Relaxed structures: P4/mmm FePt(101) on Pm-3m TmMg(111)

2 cells of FePt(101) on 1 of TmMg(111), with [1-1-1] along [10-1]; the film is strained by −0.6% and −3.1% in the plane and +2.1% along its normal. The learned potential PET-MAD placed the film on the substrate, for up to three pairs of terminations. DFT then relaxed up to 6 Å on each side of the interface, with the rest of the substrate held and the rest of the film rigid, and the same atoms of each slab alone.

The interface (12 Fe, 6 Mg, 12 Pt and 6 Tm atoms), relaxed in r2SCAN+rVV10:
36
Lattice="5.2836 0 0 -2.6418 4.5758 0 0 0 38.4" pbc="T T F"
Tm 2.638 4.57 6.679
Mg 0 3.048 7.715
Tm 2.642 1.521 8.736
Mg 2.642 4.574 9.876
Tm -0.003 3.049 10.99
Mg 2.642 1.525 12.09
Tm 0 0 13.168
Mg -0.001 3.051 14.317
Tm 2.646 1.523 15.166
Mg 5.263 0.012 16.463
Tm -0.031 3.068 17.841
Mg 2.642 1.521 18.204
Fe -2.548 4.555 20.076
Pt -1.23 2.253 20.279
Pt 0.112 4.525 20.286
Fe 1.356 2.271 20.411
Pt 1.279 0.789 22.503
Pt 2.6 3.099 22.5
Fe 3.916 0.808 22.554
Fe -0.062 3.095 22.574
Pt -0.052 1.567 24.746
Fe 2.581 1.575 24.728
Fe -1.37 3.856 24.748
Pt 1.27 3.859 24.746
Pt 2.574 0.053 26.96
Fe 5.215 0.053 26.96
Fe 1.253 2.341 26.96
Pt 3.895 2.341 26.96
Pt 1.183 0.856 29.203
Fe 3.825 0.856 29.203
Fe -0.138 3.144 29.203
Pt 2.504 3.144 29.203
Pt -0.207 1.659 31.445
Fe 2.434 1.659 31.445
Fe -1.528 3.947 31.445
Pt 1.113 3.947 31.445

The slab of Pm-3m TmMg(111) alone (6 Mg and 6 Tm atoms), relaxed in r2SCAN+rVV10:
12
Lattice="5.2836 0 0 -2.6418 4.5758 0 0 0 25.6" pbc="T T F"
Tm 2.638 4.57 6.914
Mg 0 3.048 7.949
Tm 2.642 1.521 8.97
Mg 2.642 4.574 10.11
Tm -0.003 3.049 11.225
Mg 2.642 1.525 12.324
Tm 0 0 13.403
Mg 0 3.051 14.375
Tm 2.648 1.523 15.576
Mg -2.632 4.572 16.822
Tm 0.015 3.043 17.481
Mg 2.654 1.52 18.619

The strained slab of P4/mmm FePt(101) alone (12 Fe and 12 Pt atoms), relaxed in r2SCAN+rVV10:
24
Lattice="5.2836 0 0 -2.6418 4.5758 0 0 0 25.6" pbc="T T F"
Fe 1.685 2.092 7.108
Fe -2.277 4.38 7.108
Pt -0.943 2.084 7.402
Pt 0.377 4.372 7.402
Pt 1.112 0.898 9.366
Pt 2.433 3.186 9.366
Fe 3.736 0.908 9.617
Fe -0.226 3.196 9.617
Pt -0.177 1.642 11.717
Fe 2.437 1.658 11.685
Fe -1.525 3.946 11.685
Pt 1.144 3.93 11.717
Pt 2.455 0.122 13.921
Fe 5.097 0.122 13.921
Fe 1.135 2.41 13.921
Pt 3.776 2.41 13.921
Pt 1.065 0.925 16.164
Fe 3.707 0.925 16.164
Fe -0.256 3.213 16.164
Pt 2.386 3.213 16.164
Pt -0.326 1.728 18.406
Fe 2.316 1.728 18.406
Fe -1.646 4.016 18.406
Pt 0.995 4.016 18.406

The slab of Pm-3m TmMg(111) alone (6 Mg and 6 Tm atoms), relaxed in r2SCAN+rVV10:
12
Lattice="5.2836 0 0 -2.6418 4.5758 0 0 0 25.6" pbc="T T F"
Mg -0.001 3.045 6.902
Tm 2.64 1.518 7.946
Mg 2.641 4.569 8.747
Tm -0.002 3.047 9.971
Mg 2.645 1.525 11.141
Tm 0 0 12.193
Mg 0 3.051 13.272
Tm 2.651 1.52 14.337
Mg -2.611 4.56 15.401
Tm 0.035 3.033 16.558
Mg 2.679 1.507 17.581
Tm -2.591 4.55 18.544
